Relaxed structures from a DFT study of an O vacancy near the interface of Si4O5N2 on Si(001)

They can include metastable forms and reference structures, such as a clean host or a free molecule. Learned potentials proposed many of the starting structures, and made any amorphous part.

A periodic cell (H6N22O53Si154, charge +1, net moment 1 μB), relaxed in HSE06:
235
Lattice="11.5491 0 0 0 11.5491 0 -0.5436 -0.5228 28.8671" pbc="T T T"
N 3.745 3.655 0.045
O 10.905 7.274 0.176
O 0.41 11.349 0.345
Si 4.301 7.551 0.376
O 3.332 11.29 0.402
Si 10.317 11.429 0.535
Si 9.337 3.837 0.569
Si 4.98 11.221 0.636
Si 2.171 3.607 0.758
Si 5.231 3.42 0.933
Si 9.476 7.475 1.017
Si 2.116 7.661 1.052
Si 1.859 11.359 1.163
O 5.449 7.726 1.571
Si 9.596 1.794 1.84
Si 9.576 9.578 1.996
Si 1.758 5.575 2.075
Si 5.522 1.488 2.162
Si 9.42 5.522 2.224
Si 5.542 9.351 2.157
Si 1.857 1.832 2.274
Si 5.57 5.239 2.435
Si 1.787 9.454 2.452
Si 7.621 1.679 3.288
Si 11.371 1.853 3.449
Si 7.59 9.511 3.352
Si 11.4 5.576 3.493
Si 3.593 5.595 3.585
Si 7.549 5.573 3.593
Si 11.321 9.464 3.581
Si 3.726 1.696 3.653
Si 3.742 9.456 3.689
Si 7.54 3.556 4.814
Si 7.55 7.591 4.812
Si 7.56 11.386 4.78
Si 11.365 11.449 4.825
Si 3.73 3.649 4.942
Si 11.394 3.695 4.892
Si 11.36 7.505 4.871
Si 3.7 7.505 4.962
Si 3.694 11.365 5.007
Si 9.455 3.667 6.225
Si 1.732 7.524 6.247
Si 5.659 7.531 6.24
Si 9.445 7.523 6.225
Si 1.711 11.396 6.232
Si 5.673 11.39 6.226
Si 9.456 11.4 6.189
Si 1.764 3.673 6.26
Si 5.665 3.652 6.255
Si 1.76 1.743 7.601
Si 5.638 1.73 7.606
Si 9.454 1.741 7.589
Si 1.76 5.608 7.613
Si 5.666 5.602 7.594
Si 9.438 5.602 7.59
Si 1.724 9.472 7.566
Si 5.634 9.468 7.584
Si 9.461 9.476 7.559
Si -0.16 1.739 8.949
Si 3.695 1.729 8.934
Si 3.712 5.615 8.945
Si 3.663 9.483 8.894
Si 7.55 9.479 8.942
Si 11.378 9.482 8.935
Si 7.543 1.737 8.962
Si 7.548 5.612 8.985
Si 11.373 5.607 8.96
Si -0.154 -0.173 10.337
Si 3.672 -0.183 10.304
Si 7.533 -0.172 10.345
Si -0.159 3.658 10.296
Si 3.697 3.654 10.272
Si 7.531 3.659 10.293
Si -0.158 7.574 10.288
Si 3.672 7.584 10.271
Si 7.543 7.57 10.303
Si 1.783 3.638 11.641
Si 9.452 3.624 11.62
Si 5.606 3.668 11.639
Si 9.478 7.599 11.639
Si 5.592 7.653 11.624
Si 1.78 -0.182 11.708
Si 5.575 -0.171 11.681
Si 9.469 -0.163 11.696
Si 1.76 7.549 11.668
Si 9.494 5.601 12.836
Si 5.542 5.681 12.845
Si 5.571 1.749 13.027
Si 1.766 5.572 12.962
Si 1.76 1.747 13.071
Si 9.453 1.752 13.064
Si 1.813 9.45 13.093
Si 5.625 9.513 13.124
Si 9.459 9.486 13.083
Si 7.523 5.765 14.027
Si -0.205 5.432 14.244
Si 3.704 5.661 14.307
Si -0.175 1.706 14.441
Si 7.489 1.719 14.383
Si 3.684 1.805 14.444
Si -0.145 9.414 14.406
Si 3.721 9.449 14.535
Si 7.566 9.619 14.52
Si 7.336 3.857 15.278
Si -0.123 7.354 15.527
Si 7.531 7.532 15.576
Si 3.618 3.802 15.744
Si -0.179 -0.235 15.805
Si 3.739 -0.107 15.818
Si -0.262 3.615 15.825
Si 3.743 7.459 15.867
Si 7.625 -0.015 16.053
Si 9.07 3.857 16.744
Si 5.629 4.442 16.788
Si 9.48 7.061 16.762
Si 5.788 6.79 16.946
Si 1.693 6.871 16.917
Si 1.75 0.196 17.013
H 1.736 1.696 16.993
Si 1.701 4.375 17.044
Si 5.582 -0.041 17.309
N 9.287 5.418 17.423
Si 9.681 -0.027 17.463
O 8.3 2.747 17.753
O 1.395 7.826 18.224
O 5.365 10.12 18.213
O 6.047 3.95 18.329
N 5.654 1.35 18.409
N 9.739 7.636 18.389
O 9.459 10.24 18.43
O 10.241 1.126 18.519
O 1.954 3.724 18.532
O 6.289 6.967 18.502
Si 6.905 2.598 18.59
Si 9.686 6.02 18.952
Si 1.843 -0.037 19.347
Si 9.364 8.944 19.388
O 11.115 5.471 19.475
N 3.558 -0.087 19.593
O 3.42 8.681 19.566
Si 4.425 9.957 19.552
Si 1.815 8.38 19.676
Si 4.539 1.337 19.763
N 1.04 1.5 19.938
Si 7.132 7.08 19.884
Si 10.865 1.328 20.024
Si 1.913 3.055 20.008
N 7.783 8.687 19.998
N 1.185 9.997 20.023
O 7.412 2.325 20.091
N 8.484 5.955 20.145
N 3.481 2.547 20.526
O 1.358 7.118 20.679
O 10.363 9.018 20.71
O 7.552 -0.283 20.82
Si 0.444 5.722 20.818
O 5.405 9.73 20.816
O 10.599 -0.013 20.872
O 10.151 2.489 20.909
H 6.14 6.862 20.941
O 1.325 4.316 20.957
Si 7.009 9.764 21.062
Si -0.12 10.184 21.127
Si 7.043 1.208 21.226
N 5.361 1.19 21.315
Si 9.021 5.668 21.745
H 2.885 0.553 22.018
Si 3.863 1.639 22.023
N 10.76 5.9 22.049
O 8.658 4.173 22.234
Si 9.26 2.68 22.273
O 7.985 1.683 22.452
O 8.095 6.694 22.602
O 7.32 9.283 22.591
O 0.482 10.33 22.629
Si 7.225 7.843 23.319
O 5.635 7.466 23.375
O 3.917 2.058 23.6
O 10.168 2.453 23.584
H 1.468 5.057 23.708
Si 10.957 6.202 23.735
O 10.726 7.782 24.077
Si 0.994 10.861 24.085
O 2.542 -0.182 24.191
O 3.214 8.094 24.34
H 7.07 4.446 24.372
N 0.866 5.541 24.359
O 9.664 5.565 24.5
O 0.103 0.564 24.583
Si 4.711 7.577 24.694
Si 3.501 1.002 24.82
Si 10.549 1.682 24.944
N 7.81 7.808 24.934
N 0.843 9.485 25.087
N 7.137 5.009 25.207
Si 8.399 6.159 25.324
O 4.869 0.351 25.435
O 4.638 6.108 25.415
Si 10.876 8.776 25.35
Si 2.18 8.549 25.525
O 9.763 9.932 25.493
O 9.285 0.955 25.654
N 5.366 8.716 25.812
O -0.434 2.773 25.99
Si 1.348 5.627 26.01
Si 7.05 8.924 26.037
N 7.265 10.656 26.045
Si 5.791 5.26 26.203
O 1.852 7.146 26.291
Si 8.91 11.067 26.285
O 2.467 4.532 26.485
O 2.933 9.55 26.537
Si 5.917 0.034 26.651
O 10.904 7.928 26.726
N 5.099 3.851 26.918
N -0.006 5.28 27.018
N 8.863 6.236 26.955
Si 4.404 9.277 27.1
O 6.441 1.425 27.297
Si -0.362 3.623 27.354
Si 10.456 6.536 27.434
O 6.301 6.158 27.473
Si 3.572 4.256 27.639
O 7.463 8.486 27.555
N 5.079 10.659 27.87
O 9.223 11.042 27.883
Si 6.057 2.852 27.974
Si 7.65 6.911 27.957
O 4.226 8.174 28.238
O 0.729 2.898 28.292
O 9.869 3.562 28.262
O 3.835 5.616 28.493
O 7.421 3.477 28.573
H 1.019 7.37 28.58

A periodic cell (H6N22O53Si154), relaxed in HSE06:
235
Lattice="11.5491 0 0 0 11.5491 0 -0.5436 -0.5228 28.8671" pbc="T T T"
O 10.925 7.266 0.135
O 0.383 11.329 0.311
O 3.292 11.288 0.334
Si 10.291 11.404 0.507
Si 2.227 3.494 0.571
Si 9.303 3.833 0.573
O 5.123 5.999 0.579
Si 4.932 11.215 0.635
Si 4.567 7.514 0.662
Si 5.163 3.251 0.758
Si 9.485 7.424 0.976
Si 2.268 7.559 1.015
Si 1.834 11.319 1.125
Si 9.564 1.778 1.814
O 5.544 8.035 1.856
Si 5.436 5.193 2.01
Si 1.814 5.473 1.983
Si 9.552 9.554 1.953
Si 5.48 1.446 2.107
Si 1.849 1.809 2.209
Si 9.378 5.505 2.224
Si 5.525 9.627 2.295
Si 1.809 9.391 2.38
Si 7.578 1.704 3.249
Si 11.363 1.849 3.399
Si 11.417 5.53 3.403
Si 7.373 5.574 3.394
Si 7.614 9.624 3.383
Si 3.639 5.537 3.497
Si 11.331 9.433 3.513
Si 3.702 1.709 3.615
Si 3.679 9.543 3.741
Si 7.493 3.63 4.724
Si 7.489 7.58 4.692
Si 7.579 -0.085 4.804
Si 11.358 7.47 4.799
Si 11.365 11.435 4.771
Si 3.697 3.666 4.908
Si 11.381 3.688 4.851
Si 3.691 7.489 4.87
Si 3.64 11.434 5.042
Si 9.404 7.507 6.12
Si 1.746 3.67 6.232
Si 5.643 3.658 6.209
Si 9.413 3.686 6.152
Si 1.73 7.517 6.183
Si 5.636 7.539 6.178
Si 1.666 11.424 6.246
Si 5.657 11.413 6.213
Si 9.476 11.431 6.178
Si 5.647 5.613 7.549
Si 9.417 5.614 7.535
Si 1.708 9.463 7.528
Si 5.616 9.469 7.544
Si 9.444 9.463 7.492
Si 1.722 1.769 7.608
Si 5.625 1.754 7.587
Si 9.453 1.78 7.561
Si 1.743 5.615 7.577
Si 3.679 1.746 8.917
Si 7.537 1.752 8.938
Si 3.697 5.626 8.914
Si 7.533 5.622 8.946
Si 11.351 5.623 8.923
Si 3.648 9.489 8.866
Si 7.54 9.481 8.9
Si 11.354 9.478 8.894
Si 11.362 1.772 8.953
Si -0.176 -0.168 10.307
Si 3.659 -0.173 10.281
Si 7.526 -0.167 10.315
Si -0.176 3.689 10.291
Si 3.685 3.671 10.258
Si 7.523 3.675 10.272
Si -0.175 7.583 10.268
Si 3.66 7.592 10.252
Si 7.533 7.578 10.276
Si 9.438 3.642 11.617
Si 1.77 3.659 11.633
Si 5.599 3.682 11.626
Si 9.463 7.609 11.629
Si 5.584 7.662 11.607
Si 1.762 -0.17 11.685
Si 5.567 -0.161 11.659
Si 9.457 -0.155 11.682
Si 1.746 7.562 11.653
Si 9.485 5.614 12.84
Si 5.54 5.695 12.842
Si 5.565 1.759 13.017
Si 1.754 5.59 12.961
Si 1.745 1.759 13.059
Si 9.444 1.762 13.059
Si 1.804 9.466 13.081
Si 5.616 9.526 13.111
Si 9.448 9.498 13.079
Si 7.518 5.779 14.037
Si -0.212 5.444 14.254
Si 3.696 5.678 14.303
Si -0.183 1.719 14.447
Si 7.481 1.729 14.387
Si 3.673 1.819 14.436
Si -0.151 9.428 14.404
Si 3.714 9.468 14.53
Si 7.553 9.637 14.521
Si 7.33 3.867 15.288
Si -0.121 7.37 15.533
Si 7.535 7.552 15.582
Si 3.61 3.818 15.743
Si -0.182 -0.226 15.816
Si 3.734 -0.088 15.823
Si -0.267 3.625 15.845
Si 3.741 7.475 15.866
Si 7.613 0 16.075
Si 9.058 3.873 16.762
Si 5.621 4.457 16.794
Si 9.488 7.097 16.781
Si 5.789 6.808 16.944
Si 1.694 6.886 16.928
Si 1.749 0.198 17.032
H 1.727 1.697 17.023
Si 1.708 4.378 17.073
Si 5.564 -0.014 17.34
N 9.285 5.445 17.418
Si 9.683 -0.029 17.488
O 8.284 2.776 17.791
O 1.395 7.857 18.226
O 5.34 10.137 18.226
O 6.022 3.962 18.341
N 9.767 7.652 18.421
O 10.239 1.123 18.549
N 5.631 1.359 18.47
O 6.299 7.005 18.496
O 9.484 10.245 18.469
Si 6.883 2.615 18.622
O 1.993 3.719 18.56
Si 9.695 6.026 18.951
Si 1.845 -0.033 19.372
Si 9.402 8.957 19.441
O 11.126 5.461 19.457
O 3.415 8.686 19.583
Si 4.42 9.962 19.575
N 3.553 -0.084 19.654
Si 1.809 8.391 19.688
Si 4.526 1.339 19.846
Si 7.142 7.093 19.881
Si 10.869 1.33 20.049
N 1.043 1.505 19.954
Si 1.919 3.056 20.043
N 7.811 8.692 20.029
O 7.381 2.341 20.128
N 8.478 5.946 20.123
N 1.19 10.007 20.058
N 3.467 2.54 20.617
O 1.352 7.119 20.673
O 7.54 -0.276 20.836
Si 0.438 5.724 20.809
O 10.392 9.057 20.78
O 5.413 9.721 20.822
O 10.624 0.011 20.938
O 10.139 2.503 20.903
H 6.138 6.868 20.924
O 1.312 4.317 20.972
Si 7.014 9.764 21.083
Si -0.072 10.22 21.211
Si 7.029 1.211 21.258
N 5.353 1.192 21.396
Si 9.008 5.669 21.727
N 10.74 5.907 22.013
Si 3.872 1.659 22.143
H 2.913 0.552 22.182
O 8.633 4.176 22.216
Si 9.242 2.688 22.263
O 7.98 1.684 22.471
O 8.084 6.71 22.553
O 7.302 9.282 22.614
O 0.613 10.434 22.688
Si 7.212 7.825 23.315
O 5.629 7.431 23.363
O 10.147 2.451 23.569
O 3.928 2.16 23.7
H 1.212 4.726 23.671
Si 10.956 6.195 23.698
O 10.811 7.776 24.065
Si 1.021 10.948 24.212
H 7.102 4.385 24.307
N 0.843 5.456 24.265
O 3.226 8.081 24.333
O 9.644 5.568 24.43
O 2.443 0.148 24.544
O -0.046 0.52 24.646
Si 4.702 7.498 24.687
Si 10.419 1.66 24.945
N 7.816 7.759 24.916
Si 3.54 1.277 25.077
N 7.123 4.96 25.135
N 0.899 9.498 25.129
Si 8.384 6.104 25.295
Si 10.918 8.772 25.348
O 4.61 6.01 25.364
O 4.841 0.399 25.546
Si 2.192 8.466 25.543
O 9.775 9.904 25.475
O 9.142 0.918 25.606
N 5.359 8.607 25.825
Si 1.356 5.486 25.909
O 10.944 2.77 25.98
Si 7.036 8.827 26.038
N 7.234 10.551 26.036
Si 5.751 5.122 26.138
O 2.447 4.317 26.241
O 1.834 7.01 26.179
Si 8.867 11.011 26.258
Si 5.906 -0.075 26.694
N 5.13 3.628 26.735
O 10.927 7.894 26.701
O 2.942 9.318 26.68
Si 3.43 3.137 26.825
N 8.889 6.164 26.913
N 0.025 5.225 26.985
Si 4.444 9.075 27.186
Si -0.411 3.599 27.341
O 6.516 1.267 27.368
O 6.315 5.993 27.4
Si 10.483 6.495 27.399
O 7.44 8.359 27.545
O 9.204 11.011 27.848
Si 6.095 2.747 27.917
Si 7.64 6.775 27.924
N 5.082 10.512 27.896
O 0.695 2.771 28.165
O 4.394 7.87 28.241
O 9.897 3.617 28.339
O 7.438 3.438 28.483
H 1.221 7.279 28.521
N 3.191 2.868 28.581

A periodic cell (H12N44O107Si308, charge +2), relaxed in HSE06:
471
Lattice="11.5491 11.5491 0 -11.5491 11.5491 0 -0.5436 -0.5228 28.8671" pbc="T T T"
N 3.723 3.87 0.039
O -0.646 7.247 0.161
O 3.231 11.165 0.236
O -0.617 18.8 0.186
Si 4.315 7.428 0.327
Si 4.781 10.663 0.303
O -11.16 11.406 0.328
O 0.364 11.373 0.335
O -8.251 11.389 0.356
Si -1.277 11.429 0.55
Si 10.296 11.442 0.527
Si -2.243 3.814 0.583
Si -2.256 15.381 0.589
Si -6.938 7.478 0.716
Si -6.619 11.338 0.686
Si 2.203 15.083 0.697
O 5.168 17.502 0.69
Si 2.162 3.67 0.771
Si 5.18 14.578 0.86
Si -2.076 7.445 1.014
Si -6.335 15.164 0.963
Si -2.06 19.007 1.01
Si 2.152 7.633 1.081
Si 1.819 11.333 1.125
Si 2.307 19.111 1.076
Si -9.711 11.395 1.151
O 5.534 6.967 1.293
O -5.931 8.118 1.816
Si -1.982 13.352 1.858
Si 9.575 13.351 1.868
Si -1.996 9.577 1.99
Si 9.583 9.591 1.964
Si 1.74 5.585 2.131
Si -6.067 13.196 2.135
Si 5.455 16.63 2.086
Si 1.805 17.053 2.068
Si -2.17 5.511 2.233
Si 5.571 5.575 2.244
Si -2.171 17.076 2.242
Si 1.86 1.867 2.28
Si -6.009 9.688 2.326
Si 1.882 13.353 2.267
Si 1.792 9.463 2.443
Si 5.573 10.489 2.433
Si 1.827 20.989 2.384
Si 5.538 12.904 2.492
Si 7.623 9.67 3.344
Si -3.964 13.308 3.295
Si -0.177 1.887 3.45
Si -4.159 5.574 3.434
Si -3.93 9.659 3.424
Si 7.665 13.338 3.414
Si -0.17 13.411 3.434
Si -0.145 17.115 3.446
Si -0.19 5.594 3.503
Si 3.649 17.08 3.549
Si -0.194 21.022 3.534
Si 3.636 5.621 3.573
Si -0.233 9.48 3.571
Si -4.064 17.179 3.575
Si 3.73 9.628 3.692
Si -7.834 13.312 3.671
Si -7.859 9.563 3.757
Si 3.657 13.327 3.787
Si -4.053 7.602 4.713
Si 7.518 7.674 4.754
Si -3.969 11.504 4.836
Si -0.193 11.472 4.824
Si 11.381 11.466 4.804
Si -4.026 15.193 4.813
Si 7.541 15.246 4.837
Si -0.181 19.062 4.824
Si -0.169 3.724 4.907
Si -0.208 7.53 4.867
Si 3.727 7.59 4.885
Si 7.626 11.472 4.856
Si -0.161 15.262 4.881
Si 3.708 19.058 4.888
Si 3.71 3.721 4.955
Si 3.675 15.281 5.028
Si 3.624 11.443 5.115
Si -7.885 11.459 5.06
Si -2.105 3.734 6.24
Si -5.903 7.565 6.2
Si -2.157 7.552 6.171
Si 1.748 7.589 6.198
Si 5.653 7.593 6.216
Si -5.883 11.441 6.242
Si 5.673 11.437 6.238
Si 9.509 11.447 6.232
Si -2.081 11.47 6.218
Si -2.107 15.256 6.207
Si -2.114 19.133 6.166
Si 1.745 19.094 6.199
Si 1.756 3.714 6.266
Si 1.65 11.442 6.302
Si -9.86 11.456 6.262
Si -5.899 15.244 6.255
Si 5.655 15.242 6.27
Si 1.721 15.265 6.304
Si -2.113 9.502 7.53
Si 1.725 21.042 7.54
Si -2.084 1.804 7.603
Si 1.735 1.8 7.625
Si -5.895 5.651 7.586
Si -2.113 5.665 7.59
Si 1.765 5.671 7.586
Si -5.924 9.494 7.564
Si 1.702 9.495 7.579
Si 5.628 9.51 7.583
Si 9.475 9.502 7.556
Si -5.921 13.33 7.615
Si 1.722 13.345 7.646
Si 5.636 13.324 7.617
Si -2.086 13.355 7.609
Si -5.893 17.205 7.574
Si -2.122 17.208 7.552
Si 1.737 17.213 7.619
Si -0.171 5.67 8.946
Si 3.707 5.66 8.931
Si -7.891 9.512 8.877
Si -4.011 9.509 8.927
Si -0.202 9.502 8.928
Si 3.654 9.518 8.89
Si 7.553 9.51 8.931
Si -7.866 13.319 8.935
Si 3.686 13.314 8.936
Si 3.701 17.204 8.938
Si -0.162 21.056 8.928
Si -0.171 1.796 8.975
Si -4.009 5.653 8.976
Si -4.012 13.326 8.961
Si -0.181 13.339 8.991
Si 7.544 13.319 8.964
Si -4.005 17.205 8.96
Si -0.199 17.214 8.952
Si -0.159 -0.14 10.328
Si -4.022 3.698 10.285
Si -0.16 3.721 10.297
Si 3.69 3.698 10.265
Si -7.884 7.618 10.266
Si -4.013 7.605 10.297
Si -0.167 7.612 10.297
Si 3.667 7.62 10.268
Si 7.54 7.603 10.293
Si -7.884 11.396 10.29
Si -4.024 11.407 10.333
Si -0.172 11.4 10.334
Si 3.665 11.399 10.301
Si 7.532 11.405 10.339
Si 3.692 15.241 10.268
Si -4.022 15.253 10.281
Si -0.17 15.268 10.305
Si -0.166 19.162 10.294
Si -2.101 3.664 11.614
Si 1.78 3.68 11.639
Si -2.084 7.626 11.638
Si -5.963 7.68 11.616
Si 5.59 7.683 11.614
Si -2.108 15.212 11.618
Si 1.778 15.222 11.637
Si 5.604 15.248 11.632
Si -5.946 15.254 11.626
Si -2.081 19.181 11.638
Si 1.756 7.584 11.666
Si -9.774 11.396 11.695
Si -5.981 11.405 11.666
Si -2.093 11.409 11.692
Si 1.769 11.391 11.698
Si 5.571 11.404 11.672
Si 9.466 11.411 11.69
Si 1.756 19.126 11.663
Si -2.066 5.631 12.837
Si -6.006 5.71 12.84
Si 5.54 5.713 12.837
Si -2.06 17.182 12.836
Si 1.762 5.609 12.963
Si -5.98 13.327 13.01
Si 5.569 13.324 13.018
Si 1.768 17.151 12.958
Si -2.1 1.781 13.05
Si 1.754 1.776 13.056
Si -9.742 9.478 13.081
Si -5.93 9.54 13.112
Si -2.097 9.51 13.079
Si 1.81 9.479 13.091
Si 5.622 9.541 13.117
Si 9.452 9.514 13.081
Si -2.099 13.329 13.053
Si 1.754 13.319 13.059
Si -4.031 5.786 14.031
Si -4.031 17.34 14.02
Si -0.212 5.461 14.238
Si -0.202 17.001 14.233
Si 3.703 5.69 14.3
Si 3.704 17.231 14.299
Si -0.18 1.728 14.428
Si -0.15 9.435 14.398
Si -4.063 13.291 14.368
Si -0.177 13.268 14.431
Si 7.486 13.29 14.374
Si -7.868 13.38 14.426
Si 3.68 13.374 14.433
Si -0.146 20.984 14.394
Si -7.834 9.466 14.519
Si 3.72 9.473 14.529
Si -3.99 9.634 14.508
Si 7.56 9.64 14.515
Si -4.226 3.873 15.275
Si -4.218 15.428 15.264
Si -0.128 7.38 15.524
Si -0.117 18.923 15.512
Si -4.022 7.554 15.576
Si 7.529 7.553 15.57
Si 3.61 3.824 15.73
Si 3.612 15.369 15.735
Si -0.275 3.635 15.81
Si -11.738 11.334 15.794
Si -0.182 11.327 15.804
Si -7.813 11.46 15.793
Si 3.74 11.462 15.812
Si -0.256 15.176 15.81
Si -7.808 7.477 15.857
Si 3.745 7.483 15.864
Si -3.917 11.547 16.034
Si 7.617 11.551 16.049
Si -2.491 3.871 16.736
Si -2.47 15.419 16.712
Si -2.063 18.626 16.739
Si -2.071 7.088 16.762
Si -5.926 16.006 16.774
Si 5.62 16.001 16.789
Si -5.77 6.803 16.932
Si 5.788 6.802 16.934
Si 1.692 6.89 16.902
Si 1.694 18.429 16.902
Si 1.688 4.397 17.017
Si -9.801 11.759 16.991
Si 1.751 11.754 17.009
H -9.813 13.259 17
H 1.73 13.253 17.006
Si 1.703 15.929 17.041
Si -5.961 11.513 17.269
Si 5.578 11.515 17.311
N -2.272 5.438 17.404
N -2.24 16.978 17.392
Si -1.871 11.519 17.464
Si 9.67 11.525 17.455
O -3.238 14.311 17.732
O -3.25 2.766 17.765
O 1.389 7.828 18.223
O -6.18 10.14 18.202
O 5.358 10.12 18.211
O 1.394 19.388 18.212
O -5.501 15.506 18.319
O 6.038 15.502 18.332
N -1.814 7.644 18.404
O -2.102 10.246 18.446
O 9.457 10.242 18.428
N -5.893 12.912 18.373
N 5.653 12.898 18.426
N -1.791 19.189 18.372
O -1.314 1.115 18.532
O 1.94 3.74 18.511
O -5.278 6.998 18.492
O 6.302 6.962 18.491
O -1.311 12.673 18.523
O 1.976 15.267 18.527
Si -4.633 14.159 18.557
Si 6.901 14.154 18.598
Si -1.88 6.02 18.939
Si -1.83 17.569 18.92
Si -9.712 11.514 19.319
Si 1.847 11.506 19.341
Si -2.182 8.951 19.407
Si -2.181 20.487 19.371
O -0.45 5.461 19.456
O -8.123 8.693 19.546
Si -7.12 9.967 19.532
O -0.399 17.026 19.451
O 3.413 8.673 19.573
Si 4.425 9.945 19.552
N -7.994 11.476 19.593
N 3.56 11.451 19.61
Si 1.805 8.376 19.674
Si -7.006 12.894 19.703
Si 1.825 19.929 19.659
Si 4.543 12.873 19.781
N 1.041 1.502 19.93
Si -4.434 7.078 19.872
N 1.046 13.045 19.934
Si -4.393 18.605 19.865
Si -0.685 1.319 20.026
Si 1.882 3.07 19.976
N -3.765 8.679 20.018
N 7.794 8.669 19.992
N -10.352 10.001 20.021
N 1.183 9.996 20.023
Si -0.677 12.874 20.021
Si 1.926 14.596 20.003
N -3.099 5.933 20.116
O -4.129 13.855 20.057
O 7.407 13.868 20.101
N -3.032 17.483 20.11
N -8.076 14.12 20.488
N 3.482 14.077 20.548
O 1.332 7.114 20.675
O -1.185 9.037 20.737
O 1.381 18.669 20.667
O -1.18 20.56 20.698
Si 0.414 5.721 20.805
O -6.157 9.748 20.812
O 5.411 9.707 20.811
O -4.006 11.25 20.845
O 7.552 11.251 20.81
Si 0.474 17.266 20.799
O -1.394 2.479 20.914
O 1.297 4.307 20.947
H 6.174 6.815 20.924
H -5.434 6.864 20.922
O -0.945 11.545 20.886
O 10.628 11.536 20.902
O -1.396 14.035 20.907
O 1.345 15.859 20.949
Si -4.553 9.745 21.075
Si 7.015 9.745 21.052
Si -0.104 10.199 21.145
Si -0.114 21.714 21.115
Si 7.043 12.74 21.228
Si -4.497 12.754 21.197
N 5.364 12.724 21.339
N -6.19 12.757 21.28
Si -2.576 5.642 21.716
Si -2.486 17.197 21.706
Si -7.68 13.227 21.933
N -0.844 5.882 22.012
H -8.686 12.161 22.038
Si 3.866 13.175 22.048
N -0.756 17.423 22.03
H 2.904 12.07 22.072
O -2.92 4.144 22.216
O -2.883 15.715 22.215
Si -2.295 2.661 22.271
Si -2.291 14.22 22.265
O -3.588 13.243 22.437
O 7.996 13.197 22.455
O -3.39 18.24 22.548
O -3.501 6.674 22.564
O -4.291 9.254 22.612
O 7.336 9.264 22.584
O -11.062 10.261 22.638
O 0.541 10.387 22.634
O 5.689 7.39 23.288
Si -4.363 7.799 23.322
Si 7.273 7.806 23.276
O -5.948 7.41 23.403
O -1.37 2.432 23.58
O -7.538 13.511 23.6
O 3.899 13.631 23.617
O -1.407 13.966 23.585
H 1.039 4.557 23.701
Si -0.657 6.136 23.701
H 1.384 16.351 23.715
Si -0.552 17.679 23.726
O -0.789 7.708 24.099
Si -10.613 10.776 24.101
Si 0.992 10.883 24.129
O -0.734 19.255 24.12
O 3.242 8.001 24.22
O -9.017 11.304 24.216
N 0.771 5.362 24.25
H -4.426 15.941 24.333
N 0.887 16.973 24.335
H -4.523 4.371 24.384
O -1.968 5.519 24.447
O -8.33 8.076 24.382
O 2.492 11.49 24.358
Si -7.782 12.21 24.485
O -1.866 17.054 24.463
O 0.134 0.538 24.563
Si 4.726 7.437 24.572
O 0.022 12.064 24.635
Si -6.853 7.489 24.739
Si -1.01 1.637 24.934
N -3.759 7.752 24.929
Si 3.571 12.604 24.869
N -3.69 19.283 24.89
N 0.861 9.441 25.048
Si -1.077 13.193 24.959
N 0.878 20.998 25.146
N -4.473 4.946 25.212
N -4.372 16.481 25.184
O 4.66 5.968 25.272
Si -3.205 6.086 25.327
O 4.937 11.832 25.3
Si -3.113 17.637 25.309
O -6.958 6.02 25.445
Si 2.154 8.396 25.38
Si -0.66 8.73 25.357
Si -0.639 20.256 25.39
O -1.785 9.883 25.502
O 9.801 9.871 25.485
O -6.723 11.826 25.538
Si -9.356 8.461 25.594
O -2.356 12.448 25.624
O 9.281 12.422 25.598
N 5.403 8.516 25.748
Si 1.271 5.46 25.888
N -6.2 8.629 25.86
O -0.434 2.692 26.006
Si 7.088 8.82 25.99
N 7.279 10.545 25.971
O -0.551 14.285 26.016
Si 1.362 17.053 25.994
O 1.741 6.994 26.058
Si -4.518 8.832 26.057
N -4.313 10.576 26.077
O 3.072 13.473 26.138
Si -5.741 16.736 26.147
Si -5.827 5.13 26.236
O 2.396 4.341 26.307
Si -2.66 11.009 26.29
Si 8.912 10.995 26.263
O 1.822 18.584 26.255
O 2.933 9.234 26.509
Si 5.938 11.494 26.541
O 2.48 15.977 26.459
O -0.644 7.891 26.735
O -8.607 9.358 26.702
Si -5.626 11.452 26.785
O -0.619 19.445 26.775
N -2.694 6.173 26.941
N 5.094 15.209 26.875
N -6.479 15.369 26.884
N -2.655 17.738 26.939
N -0.031 5.209 26.992
Si 4.443 9.12 26.957
N 0.003 16.769 27.014
Si 3.409 14.787 27.062
Si -7.117 9.062 27.241
O 6.511 12.842 27.221
Si -0.392 3.564 27.37
Si -1.099 6.488 27.422
O -5.236 12.897 27.37
Si -0.401 15.134 27.376
O -5.241 17.67 27.399
Si 3.51 4.306 27.506
O -5.254 6.023 27.475
O 7.46 8.419 27.522
Si -1.062 18.034 27.453
O -4.113 8.385 27.566
N 5.024 10.547 27.683
N -6.476 10.513 27.946
O -2.365 11.025 27.884
O 9.198 11.015 27.861
Si -3.884 18.393 27.94
O 3.62 5.877 27.958
Si -3.92 6.803 27.967
Si 6.07 14.235 27.96
Si -5.552 14.383 28.003
O -1.724 3.495 28.246
O 0.714 2.875 28.314
O -7.206 7.827 28.252
O 0.712 14.376 28.253
O -1.673 15.145 28.338
O 4.268 8.398 28.503
O -4.121 14.953 28.495
O -4.169 3.394 28.579
H 1.087 7.357 28.589
H 1.265 18.794 28.572
N 3.193 14.421 28.77
